Relaxed point defects in Ti5VC4 (C2/m)

Each is one defect in a periodic cell, named by the atoms that it adds and removes. Nearby atoms may have rearranged, and its site needn't be the most stable one. Unless it was free, the lattice is the bulk crystal's, which may come from another functional.

One C vacancy (C39Ti50V10), relaxed in r2SCAN:
99
Lattice="5.0463 -7.6339 5.8473 5.0463 7.6339 5.8473 -13.1047 0 0.0022" pbc="T T T"
Ti -13.076 0 0.006
Ti -9.066 0 0.999
C -0.383 -1.525 1.47
C -0.383 1.525 1.47
Ti -4.884 0 2.02
Ti 1.634 -1.527 2.065
Ti 1.634 1.527 2.065
C -2.819 -3.052 2.357
C -9.352 -1.517 2.405
C -2.827 0 2.363
C -9.352 1.517 2.405
C -2.819 3.052 2.357
V -0.749 -3.061 2.928
V -0.761 0 2.915
V -0.749 3.061 2.928
V -7.332 -1.627 3.029
V -7.332 1.627 3.029
C -5.258 -1.516 3.431
C -5.258 1.516 3.431
C 1.31 -3.054 3.475
C 1.316 0 3.483
C 1.31 3.054 3.475
Ti -3.138 -4.571 3.776
Ti -9.697 -3.059 3.809
Ti -3.139 -1.526 3.776
Ti -9.665 0 3.791
Ti -3.139 1.526 3.776
Ti -9.697 3.059 3.809
Ti -3.138 4.571 3.776
C -1.119 -4.574 4.375
C -7.652 -3.035 4.387
C -1.12 -1.528 4.375
C -7.643 0 4.356
C -1.12 1.528 4.375
C -7.652 3.035 4.387
C -1.119 4.574 4.375
Ti -5.651 -6.094 4.805
Ti 0.889 -4.574 4.812
Ti -5.614 -3.052 4.811
Ti 0.887 -1.525 4.809
Ti -5.64 0 4.774
Ti 0.887 1.525 4.809
Ti -5.614 3.052 4.811
Ti 0.889 4.574 4.812
Ti -5.651 6.094 4.805
Ti -1.516 -6.039 5.79
Ti -1.526 -3.04 5.845
Ti -1.52 0 5.844
Ti -1.526 3.04 5.845
Ti -1.516 6.039 5.79
Ti -8.038 -4.573 5.853
Ti 5.06 -1.52 5.879
Ti 5.06 1.52 5.879
Ti -8.038 4.573 5.853
Ti 2.668 -6.104 6.876
Ti -3.926 -4.616 6.899
Ti 2.657 -3.05 6.881
Ti -3.916 -1.534 6.889
Ti 2.646 0 6.891
Ti -3.916 1.534 6.889
Ti 2.657 3.05 6.881
Ti -3.926 4.616 6.899
Ti 2.668 6.104 6.876
C -1.912 -4.613 7.31
C 4.659 -3.049 7.324
C -1.906 -1.533 7.316
C 4.656 0 7.326
C -1.906 1.533 7.316
C 4.659 3.049 7.324
C -1.912 4.613 7.31
Ti 0.112 -4.598 7.889
Ti 6.677 -3.053 7.911
Ti 0.118 -1.528 7.898
Ti 6.677 0 7.924
Ti 0.118 1.528 7.898
Ti 6.677 3.053 7.911
Ti 0.112 4.598 7.889
C -4.325 -3.058 8.231
C 2.224 -1.525 8.224
C -4.325 0 8.233
C 2.224 1.525 8.224
C -4.325 3.058 8.231
V -2.253 -3.06 8.755
V 4.293 -1.523 8.765
V -2.26 0 8.777
V 4.293 1.523 8.765
V -2.253 3.06 8.755
C -0.188 -3.06 9.298
C 6.363 -1.526 9.332
C -0.192 0 9.313
C 6.363 1.526 9.332
C -0.188 3.06 9.298
Ti -4.629 -1.534 9.648
Ti -4.629 1.534 9.648
Ti 1.905 0 9.653
C -2.609 -1.527 10.23
C -2.609 1.527 10.23
C 3.913 0 10.282
Ti 5.925 0 10.681
